Relaxed structures from a DFT study of a regular O atom near the interface of amorphous SiO2 on amorphous InGaZnO4 (model 2)

They can include metastable forms and reference structures, such as a clean host or a free molecule. Learned potentials proposed many of the starting structures, and made any amorphous part.

A reaction's end (Ga20HIn20O150Si35Zn20, charge +1), relaxed in HSE06:
246
Lattice="11 0 0 0 11 0 0 0 26.7144" pbc="T T T"
In 8.358 5.726 0.022
In 0.01 9.078 0.042
O 6.974 1.439 0.144
O 3.549 9.091 0.127
Zn 9.026 1.19 0.212
O 7.246 3.926 0.512
Zn 10.741 3.546 0.582
O 6.73 6.894 0.716
Zn 5.881 0.117 0.9
O 6.829 9.464 0.889
O 9.76 10.59 0.975
Ga 2.562 10.549 1.1
Zn 2.692 7.604 1.212
O 9.796 7.896 1.306
Zn 2.385 2.579 1.702
O 3.991 6.294 1.681
O 4.246 0.07 1.788
O 9.554 2.445 1.778
O 1.482 9.201 1.811
O 1.036 4.1 1.985
O 9.081 5.367 2.029
O 1.649 0.88 2.156
In 8.531 9.268 2.234
Zn 10.755 6.589 2.279
Zn 10.584 0.758 2.419
In 7.916 3.476 2.566
In 5.753 6.697 2.566
O 3.544 3.362 2.959
O 1.52 6.856 2.959
In 2.879 5.278 3.146
O 6.633 2.074 3.385
O 7.487 7.695 3.415
Ga 4.581 10.325 3.468
O 8.953 10.841 3.531
O 6.786 5.118 3.614
Ga 1.67 8.632 3.628
In 0.069 3.607 3.728
O 3.571 8.809 3.71
Ga 8.517 6.038 3.756
O 6.375 10.252 3.771
Zn 4.833 2.438 4.014
Zn 1.921 0.839 4.248
O 0.176 1.666 4.246
O 10.086 6.796 4.334
Ga 7.4 0.716 4.385
O 9.184 4.1 4.356
O 4.47 6.297 4.385
O 3.861 0.67 4.509
O 0.93 10.035 4.627
O 1.565 4.632 5.034
Zn 10.1 0.135 5.143
Zn 6.934 8.746 5.081
Ga 5.764 5.193 5.298
Ga 3.771 7.761 5.425
O 1.839 7.843 5.521
O 8.626 1.382 5.644
O 4.593 3.702 5.589
In 0.355 6.332 5.894
O 5.062 9.066 5.965
Ga 2.797 3.647 6.123
O 6.714 6.78 6.061
O 8.318 9.64 6.143
O 6.154 1.013 6.263
O 2.359 1.853 6.329
In 9.041 3.271 6.376
O 7.08 4.263 6.379
In 4.311 0.104 6.52
Ga 1.106 9.514 6.477
O 0.001 0.018 6.92
O 9.616 5.35 6.944
O 4.089 6.704 6.985
Zn 6.156 2.744 7.237
Ga 7.829 5.852 7.21
Zn 7.823 0.404 7.275
O 2.708 9.911 7.276
Ga 0.869 1.538 7.428
Zn 5.654 7.804 7.445
O 10.834 3.056 7.497
O 10.896 8.438 7.564
Ga 9.08 8.929 7.614
O 1.252 6.197 7.848
O 2.852 4.127 7.899
O 8.037 2.261 8.155
Ga 3.073 5.974 8.284
O 8.256 7.439 8.291
Zn 0.048 4.729 8.408
O 4.403 0.627 8.619
Zn 3.297 2.486 8.862
O 8.302 10.122 8.859
O 5.434 3.096 8.996
O 7.265 5.281 8.964
O 5.41 8.727 9.048
O 1.617 1.412 9.111
Ga 0.616 7.604 9.173
In 3.556 9.687 9.154
O 2.498 7.721 9.591
Ga 8.67 6.244 9.729
O 10.494 6.17 9.717
Ga 5.711 4.697 9.828
O 4.242 5.817 9.771
Ga 8.495 2.448 9.886
O 9.939 1.387 10.19
Zn 9.675 10.486 10.195
In 5.281 1.386 10.39
In 6.919 8.979 10.38
O 0.014 9.011 10.492
Ga 0.654 1.919 10.562
O 8.972 4.154 10.72
O 3.679 2.642 10.834
O 0.951 3.707 10.969
O 3.281 10.466 11.024
Ga 3.681 7.045 11.143
O 7.239 1.984 11.184
H 8.137 4.359 11.175
O 8.022 7.191 11.153
O 5.879 10.614 11.361
O 6.225 4.756 11.61
Ga 2.68 3.845 11.691
O 8.503 9.772 11.677
O 5.332 7.849 11.847
In 1.453 9.955 11.77
Zn 10.539 4.65 11.991
O 0.846 0.981 12.128
O 3.044 5.601 12.224
In 9.637 8.099 12.344
O 2.729 8.194 12.344
O 10.784 6.416 12.604
In 7.365 0.307 12.652
In 4.316 9.655 12.737
Zn 6.872 3.355 12.778
In 6.728 6.432 12.759
Zn 1.426 7.049 13.24
O 0.311 9.01 13.425
O 2.581 3.377 13.466
O 6.065 1.897 13.611
O 8.045 4.686 13.635
O 10.334 3.454 13.681
O 2.428 10.46 13.814
O 8.882 0.649 13.911
In 0.929 2.064 13.888
O 8.181 7.536 13.855
O 5.612 10.506 14.145
In 3.431 5.057 14.284
O 5.268 6.186 14.362
Si 1.147 9.864 14.561
Si 9.154 4.041 14.657
Si 5.545 0.982 14.848
O 0.131 0.06 15.019
O 2.142 6.502 15.088
Si 9.489 10.936 15.188
O 4.079 1.44 15.325
Si 8.159 8.056 15.393
O 8.995 9.419 15.358
O 8.309 2.951 15.502
O 4.029 8.192 15.593
O 1.595 2.441 15.738
Si 5.295 7.186 15.676
O 9.84 4.984 15.799
O 6.583 8.119 15.767
O 1.471 8.937 15.83
O 6.556 1.102 16.112
Si 2.532 7.754 16.076
Si 3.106 2.393 16.176
O 3.853 3.951 16.156
O 8.81 7.174 16.549
O 9.137 0.693 16.558
Si 7.957 1.787 16.56
O 5.102 6.162 16.908
Si 9.375 5.79 17.131
Si 4.644 4.707 17.429
O 2.588 7.479 17.643
O 3.128 1.978 17.714
O 5.906 3.845 17.855
O 8.226 5 17.935
O 7.94 2.358 18.061
O 10.531 6.149 18.193
O 0.729 0.79 18.427
Si 7.374 3.78 18.545
O 3.642 4.842 18.654
Si 1.986 1.778 18.829
Si 2.579 7.914 19.205
O 1.372 3.196 19.286
O 9.847 9.784 19.262
O 2.992 9.453 19.442
Si 10.844 0.046 19.578
Si 10.85 6.556 19.738
O 1.12 7.542 19.753
O 2.866 1.077 19.993
O 3.634 7.042 20.037
O 7.341 3.832 20.144
Si 3.799 5.453 20.157
O 9.933 1.139 20.37
O 9.69 7.441 20.45
O 0.138 5.171 20.54
Si 2.55 10.588 20.524
Si 9.283 9 20.611
O 0.955 10.477 20.62
Si 1.257 4.005 20.683
O 5.264 5.251 20.72
O 2.665 4.731 21.037
O 7.695 9.063 20.966
Si 6.488 4.455 21.372
Si 9.396 0.598 21.808
O 0.983 2.881 21.805
O 9.817 9.987 21.84
O 7.777 0.55 21.906
O 3.192 10.449 21.968
O 7.366 5.486 22.21
Si 7.247 10.025 22.224
O 5.86 3.271 22.259
O 5.658 9.897 22.308
O 10.04 1.524 22.956
Si 4.401 10.616 22.999
Si 0.456 2.28 23.195
O 4.843 1.122 23.35
O 8.822 7.415 23.35
O 9.634 5.012 23.383
Si 8.268 5.892 23.482
Si 5.292 2.638 23.606
O 7.844 9.734 23.711
O 1.386 1.239 24.035
O 3.95 3.383 24.178
O 0.466 3.499 24.237
O 0.954 6.025 24.279
Si 8.881 8.67 24.369
O 3.914 9.93 24.365
Si 10.784 4.923 24.484
O 6.444 2.798 24.744
O 3.229 7.372 24.8
O 10.31 9.184 24.832
O 7.537 5.627 24.865
Si 2.069 6.4 25.387
Si 4.02 8.677 25.36
O 5.598 8.33 25.45
Si 1.217 1.297 25.656
Si 3.47 3.55 25.705
O 8.182 8.16 25.773
O 2.771 4.988 25.909
O 10.225 4.943 26.027
O 10.8 1.859 26.194
O 2.388 2.394 26.25
O 1.544 10.842 26.27
Si 6.358 2.89 26.36
Si 6.764 8.239 26.528
O 1.323 7.177 26.59
O 4.761 3.193 26.66
